Relaxed surfaces of Mg3V2O8 (Cmce)

Miller indices refer to the conventional cell with roughly a = 6.0 Å, b = 11.5 Å, c = 8.3 Å. A slab's termination, or an adsorbate's site, needn't be the most stable one. Unless it was free, the lattice is the bulk crystal's, which may come from another functional.

A (130) slab (24 Mg, 64 O and 16 V atoms), relaxed in r2SCAN:
104
Lattice="8.2917 0 0 0 10.7031 0 0 0 29.1094" pbc="T T F"
O 0.086 5.427 7.374
O 6.257 7.095 7.432
O 2.21 2.572 8.075
Mg 1.209 4.251 8.3
V 7.402 6.444 8.322
O 0.707 0.327 8.408
O 0.199 7.763 8.947
O 5.915 9.697 8.917
Mg 7.82 9.591 9.023
V 1.243 1.736 9.133
O 3.768 7.972 9.19
O 0.046 2.99 9.473
Mg 2.002 7.287 9.517
O 2.221 5.33 9.627
O 6.682 5.436 9.647
Mg 6.383 3.522 9.991
V 4.88 8.941 9.984
O 4.256 3.507 10.174
O 2.211 1.396 10.605
O 6.223 1.567 10.598
Mg 4.242 1.462 10.682
O 3.98 10.207 10.758
V 3.195 4.645 10.88
O 8.286 10.368 10.895
O 5.859 8.111 11.212
Mg 2.033 10.109 11.192
O 1.868 8.128 11.338
Mg 6.227 6.173 11.426
O 4.104 5.855 11.603
V 7.328 0.83 11.695
O 0.044 6.163 11.86
O 2.057 4.008 12.107
O 6.3 4.078 12.102
O 0.036 2.053 12.348
Mg 0.016 4.112 12.266
Mg 2.082 1.968 12.634
O 4.168 2.22 12.586
V 1.008 7.347 12.597
O 6.454 0.023 12.929
Mg 6.214 8.73 13.098
O 2.216 10.694 13.072
V 5.182 3.366 13.307
O 0.016 8.502 13.339
O 4.12 8.73 13.482
Mg 4.163 6.644 13.722
O 6.199 6.655 13.661
O 2.13 6.612 13.769
O 4.188 4.56 13.991
O 0.041 4.766 14.169
V 3.153 9.892 14.248
Mg 2.123 4.54 14.265
O 6.052 2.57 14.543
O 1.906 2.545 14.567
Mg 6.269 0.576 14.844
O 4.187 0.349 14.941
V 7.299 5.927 14.861
O 0.042 0.555 15.118
O 6.276 9.206 15.34
Mg 0.017 9.175 15.387
O 2.054 9.164 15.448
O 8.266 7.088 15.627
V 1.036 1.749 15.802
O 4.161 7.317 15.77
O 6.362 5.125 16.037
Mg 2.068 7.089 16.011
O 2.308 5.093 16.18
O 0.022 2.896 16.523
Mg 6.228 3.147 16.476
V 5.154 8.471 16.513
Mg 4.162 1.003 16.843
O 4.182 3.062 16.761
O 2.154 1.038 17.008
O 6.203 1.108 17.003
O 4.19 9.656 17.25
V 3.182 4.285 17.414
O 8.25 9.963 17.506
Mg 2.081 9.646 17.683
O 6.013 7.691 17.771
Mg 6.178 5.709 17.918
O 1.713 7.707 17.897
V 7.341 0.47 18.23
O 4.14 5.451 18.215
Mg 0.096 3.654 18.427
O 8.126 5.611 18.351
O 2.077 3.549 18.511
O 6.357 3.719 18.504
O 0.11 1.608 18.936
Mg 2.237 1.593 19.118
V 0.735 6.877 19.125
O 2.537 10.383 19.463
O 6.367 10.488 19.483
O 4.192 2.125 19.636
Mg 6.148 8.531 19.593
O 7.914 7.846 19.919
V 5.389 3.38 19.976
Mg 3.674 6.227 20.086
O 1.769 6.122 20.192
O 4.345 8.055 20.162
O 4.853 4.788 20.701
Mg 5.355 0.864 20.81
V 3.256 9.375 20.787
O 6.356 2.543 21.035
O 2.112 8.724 21.678
O 4.232 10.391 21.735

A (131) slab (24 Mg, 64 O and 16 V atoms), relaxed in r2SCAN:
104
Lattice="10.2534 0 0 4.9314 9.2862 0 0 0 28.1461" pbc="T T F"
O 8.412 7.02 7.36
O 5.227 3.011 8.058
O 5.44 6.545 8.12
O 10.885 6.662 8.364
Mg 4.822 4.84 8.608
V 9.215 6.784 8.712
O 6.244 9.043 8.838
O 7.601 2.226 9.191
O 2.397 2.512 9.344
V 5.386 7.716 9.306
Mg 12.462 6.799 9.381
V 5.927 2.61 9.497
O 3.11 5.097 9.482
O 13.9 8.152 9.455
Mg 2.949 0.554 9.581
O 8.541 5.32 9.567
O 9.022 8.227 9.751
Mg 9.158 3.496 9.886
Mg 8.505 0.639 9.972
O 4.885 1.413 10.274
V 2.302 3.811 10.334
O 5.797 4.136 10.339
O 10.014 1.7 10.489
O 10.937 4.254 10.65
O 6.052 7.055 10.799
Mg 10.465 8.844 10.939
Mg 7.346 5.526 11.118
O 11.691 7.3 11.155
O 7.245 0.833 11.487
O 2.237 0.855 11.506
O 8.217 3.541 11.797
V 10.893 1.285 11.909
O 3.165 3.503 11.876
Mg 3.971 1.619 12.284
O 3.751 6.354 12.302
O 8.921 6.415 12.342
V 7.304 2.195 12.52
Mg 4.769 4.505 12.545
Mg 9.887 4.508 12.546
V 12.404 6.794 12.638
O 15.02 9.22 12.614
Mg 5.552 7.375 12.736
O 9.6 9.046 12.684
O 5.7 2.67 12.776
O 10.855 2.662 12.904
O 6.415 5.473 13.171
O 11.52 5.431 13.34
V 8.879 7.7 13.446
O 7.258 8.096 13.728
O 12.37 8.099 13.714
Mg 2.206 3.557 13.808
O 8.006 1.686 13.979
O 3.24 1.841 14.167
Mg 13.972 9.256 14.338
O 3.808 4.714 14.432
O 8.92 4.717 14.418
V 7.299 5.113 14.7
O 4.657 7.382 14.806
O 9.763 7.339 14.975
O 10.644 0.865 15.242
O 5.546 0.856 15.37
Mg 10.626 5.438 15.41
O 11.411 3.593 15.533
O 6.578 3.767 15.462
V 3.774 6.019 15.508
V 3.942 1.331 15.626
Mg 6.291 8.304 15.6
Mg 11.408 8.308 15.601
O 7.257 6.398 15.804
O 12.427 6.459 15.844
Mg 7.276 1.908 15.862
V 10.606 2.242 16.237
O 8.081 0.024 16.27
O 7.961 9.272 16.349
O 9.01 2.672 16.641
O 4.002 2.694 16.659
O 4.486 5.513 16.991
Mg 8.831 7.287 17.028
Mg 5.712 3.969 17.207
O 10.125 5.758 17.347
O 5.241 8.559 17.496
O 1.233 1.827 17.657
O 10.38 8.677 17.807
V 13.876 9.002 17.812
O 6.361 2.114 17.872
Mg 2.741 2.887 18.174
Mg 2.088 0.03 18.26
O 7.155 4.586 18.396
V 5.32 0.917 18.649
Mg 8.297 2.973 18.565
O 7.636 7.493 18.579
O 12.531 4.661 18.691
O 13.068 7.715 18.664
O 8.849 1.015 18.802
V 10.792 5.097 18.84
Mg 3.715 6.013 18.765
O 3.645 1.301 18.956
O 9.934 3.77 19.308
V 6.963 6.029 19.434
Mg 11.356 7.973 19.538
O 5.293 6.15 19.782
O 10.737 6.267 20.026
O 6.019 0.515 20.088
O 7.765 5.793 20.786

A (110) slab (12 Mg, 32 O and 8 V atoms), relaxed in r2SCAN:
52
Lattice="6.4653 0 0 0 8.2917 0 0 0 26.2563" pbc="T T F"
O 0.108 3.857 7.167
O 4.749 2.074 7.936
V 6.073 3.018 8.421
O 2.643 4.397 8.497
Mg 2.996 2.5 8.613
O 1.056 1.896 9.009
O 0.808 6.398 9.188
Mg 0.68 0.021 9.377
O 5.495 4.134 9.675
V 2.037 5.262 9.763
Mg 5.316 6.115 9.77
O 5.248 8.211 9.916
O 3.397 6.108 10.424
O 3.373 1.855 10.491
O 1.406 4.163 10.931
V 4.656 0.954 11.149
Mg 1.51 2.111 11.155
O 1.24 0.029 11.293
Mg 5.907 4.114 11.708
O 5.917 2.064 11.757
O 5.889 6.175 11.828
O 4.074 0.003 12.412
Mg 3.828 6.205 12.392
O 3.958 4.116 12.545
V 0.642 7.291 12.505
O 1.959 2.277 13.114
O 1.963 6.422 13.142
O 6.43 8.261 13.711
V 3.279 3.145 13.752
O 6.313 4.149 13.844
Mg 0.094 2.059 13.864
O 4.499 2.029 14.428
O 4.47 6.21 14.5
Mg 4.481 8.26 14.548
O 2.682 4.175 14.963
V 5.731 5.1 15.107
Mg 2.412 6.257 15.101
O 2.516 0.017 15.326
O 0.525 1.962 15.832
O 0.549 6.001 15.765
O 5.14 4.065 16.341
V 1.885 1.116 16.493
Mg 5.072 1.969 16.486
O 4.892 8.28 16.581
Mg 3.242 4.166 16.879
O 3.114 2.252 17.069
O 2.866 6.041 17.247
Mg 0.926 6.646 17.643
O 1.279 0.251 17.759
V 4.314 7.164 17.836
O 5.638 6.22 18.32
O 3.814 8.003 19.09

A (120) slab (30 Mg, 80 O and 20 V atoms), relaxed in r2SCAN with the first 48 atoms held:
130
Lattice="8.2917 0 0 0 16.6233 0 0 0 24.9754" pbc="T T F"
O 8.283 4.894 11.3
O 4.155 13.205 11.3
O 0.009 0.622 11.423
Mg 6.219 0.857 11.362
O 6.415 2.866 11.435
O 6.253 7.027 11.43
O 4.137 8.933 11.423
Mg 6.219 9.169 11.362
O 6.022 11.177 11.435
O 6.184 15.338 11.43
O 2.269 2.837 11.465
Mg 2.073 4.846 11.539
O 4.155 5.081 11.478
Mg 0 7.007 11.45
O 2.038 6.988 11.47
O 1.876 11.149 11.465
Mg 2.073 13.157 11.539
O 8.283 13.393 11.478
O 2.107 15.3 11.47
Mg 4.146 15.319 11.45
O 4.137 0.809 11.601
O 0.009 9.121 11.601
V 5.139 6.06 12.449
V 7.298 14.372 12.449
V 3.153 1.831 12.527
V 0.993 10.143 12.527
Mg 6.219 3.046 13.437
O 4.155 7.082 13.375
Mg 6.219 11.358 13.437
O 8.283 15.394 13.375
Mg 0 0.884 13.525
O 2.038 0.865 13.545
O 6.253 0.903 13.505
O 4.137 2.81 13.498
O 1.876 5.026 13.54
O 6.022 5.054 13.51
O 2.107 9.177 13.545
Mg 4.146 9.196 13.525
O 6.184 9.215 13.505
O 0.009 11.122 13.498
O 2.269 13.337 13.54
O 6.415 13.366 13.51
Mg 2.073 7.034 13.614
O 8.283 7.27 13.553
Mg 2.073 15.346 13.614
O 4.155 15.582 13.553
O 0.009 2.998 13.676
O 4.137 11.309 13.676
O 8.002 8.991 7.036
O 4.068 0.803 7.128
O 6.125 2.457 7.122
O 0.493 4.721 7.111
O 3.563 12.651 7.279
O 1.965 14.764 7.349
O 2.223 6.709 7.438
O 6.132 10.917 7.412
Mg 7.302 3.745 7.692
Mg 1.183 8.291 7.934
Mg 2.855 16.307 8.009
V 5.057 1.663 8.146
V 7.203 10.009 8.156
V 1.259 5.662 8.267
V 2.94 13.737 8.261
O 0.186 11.007 8.926
O 4.044 2.825 8.99
O 0.132 6.731 9.109
O 4.045 15.006 9.059
O 6.28 4.822 9.238
O 5.877 0.613 9.291
O 8.272 3.001 9.344
Mg 6.292 7.005 9.327
Mg 6.077 15.183 9.305
O 1.838 0.652 9.359
O 2.223 4.704 9.415
O 2.306 8.939 9.388
O 6.461 8.915 9.391
O 6.244 13.193 9.408
Mg 2.069 2.617 9.512
Mg 4.242 4.754 9.504
O 4.214 6.897 9.514
Mg 2.136 10.969 9.467
O 4.112 11.223 9.5
Mg 8.177 12.905 9.459
O 1.875 12.981 9.5
O 8.226 15.281 9.519
V 7.301 3.885 10.412
V 3.202 7.928 10.444
V 5.135 12.184 10.353
V 0.953 16.238 10.444
V 7.348 8.275 14.531
V 5.099 16.588 14.532
V 0.99 4.019 14.623
V 3.155 12.318 14.564
O 4.08 0.922 15.456
O 6.02 3.222 15.476
Mg 4.031 3.298 15.516
O 8.258 4.98 15.475
Mg 6.282 5.234 15.508
O 0.068 9.306 15.461
Mg 0.097 11.449 15.472
Mg 6.215 13.586 15.463
O 2.098 3.01 15.567
O 2.315 7.288 15.585
O 6.452 7.264 15.588
Mg 2.146 9.198 15.648
O 6.369 11.499 15.56
O 4.126 13.202 15.632
O 5.984 15.551 15.617
Mg 1.931 1.02 15.671
O 2.134 11.381 15.737
O 1.731 15.59 15.684
O 8.191 1.197 15.917
O 4.277 9.472 15.867
O 4.331 5.196 16.049
O 8.189 13.378 15.986
V 7.086 2.466 16.715
V 5.405 10.542 16.709
V 3.057 6.194 16.819
V 0.911 14.54 16.83
Mg 5.329 7.912 17.041
Mg 7.001 16.52 16.966
Mg 3.156 12.458 17.283
O 6.369 9.494 17.538
O 6.111 1.439 17.626
O 1.986 5.286 17.564
O 7.709 3.552 17.697
O 8.214 15.4 17.847
O 3.856 7.212 17.94
O 4.639 11.482 17.864
O 1.979 13.747 17.854
